Relaxed structures from a DFT study of the aqueous cleavage of the Si-Si bond of Si(SiH3)2(OH)-SiH3 (a cluster model of silicon) by F⁻; no further explicit waters

They can include metastable forms and fragments. Learned potentials proposed many of the starting structures.

The products' complex (1 F, 10 H, 1 O and 4 Si atoms, charge -1, singlet), relaxed in B3LYP-D4 in a continuum of water:
16
pbc="F F F"
O 2.03 0.745 2.406
Si 1.102 0.508 1.153
Si 1.641 1.846 -0.73
Si -1.215 0.67 1.645
Si -0.966 -2.275 -1.366
F 1.258 -1.04 0.552
H -0.709 -0.881 -1.793
H 0.788 1.549 -1.916
H 3.061 1.665 -1.152
H 1.46 3.293 -0.419
H -1.501 1.957 2.344
H -1.672 -0.427 2.547
H -2.084 0.636 0.434
H -2.024 -2.856 -2.235
H 0.266 -3.088 -1.508
H -1.436 -2.303 0.038

An intermediate (1 F, 10 H, 1 O and 4 Si atoms, charge -1, singlet), relaxed in B3LYP-D4 in a continuum of water:
16
pbc="F F F"
O 0.646 0.037 -2.16
Si -0.281 0.049 -0.721
Si 1.889 -0.151 0.475
Si -1.049 -1.928 0.306
Si -0.774 2.026 0.463
F -1.75 0.198 -1.732
H 0.092 0.102 -2.953
H 2.688 -1.373 0.111
H 2.848 0.978 0.212
H 1.822 -0.211 1.974
H -0.783 -1.874 1.774
H -0.298 -3.117 -0.201
H -2.498 -2.262 0.149
H -0.5 1.833 1.918
H 0.117 3.143 0.024
H -2.17 2.551 0.36

An intermediate (1 F, 10 H, 1 O and 4 Si atoms, charge -1, singlet), relaxed in B3LYP-D4 in a continuum of water:
16
pbc="F F F"
O -1.445 0.187 -0.687
Si -0.644 -0.874 0.266
Si -1.976 -1.339 2.145
Si 1.554 -0.171 0.757
Si 0.715 1.785 -2.449
F -0.484 -2.299 -0.55
H -0.822 0.751 -1.301
H -3.337 -1.779 1.735
H -2.099 -0.112 2.976
H -1.357 -2.409 2.972
H 1.542 1.231 1.247
H 2.461 -0.277 -0.415
H 2.104 -1.032 1.842
H 0.354 2.785 -3.543
H 1.672 0.924 -3.265
H 1.762 2.63 -1.732
